Relaxed crystal structures

Sc3AgN (I4/mcm), relaxed in r2SCAN:
{"group": "I4/mcm", "cell": {"a": 6.201, "c": 8.92}, "sites": [["Sc", "4a", 0, 0, 0.25], ["Sc", "8h", 0.2033, 0.7033, 0], ["Ag", "4b", 0, 0.5, 0.25], ["N", "4c", 0, 0, 0]]}
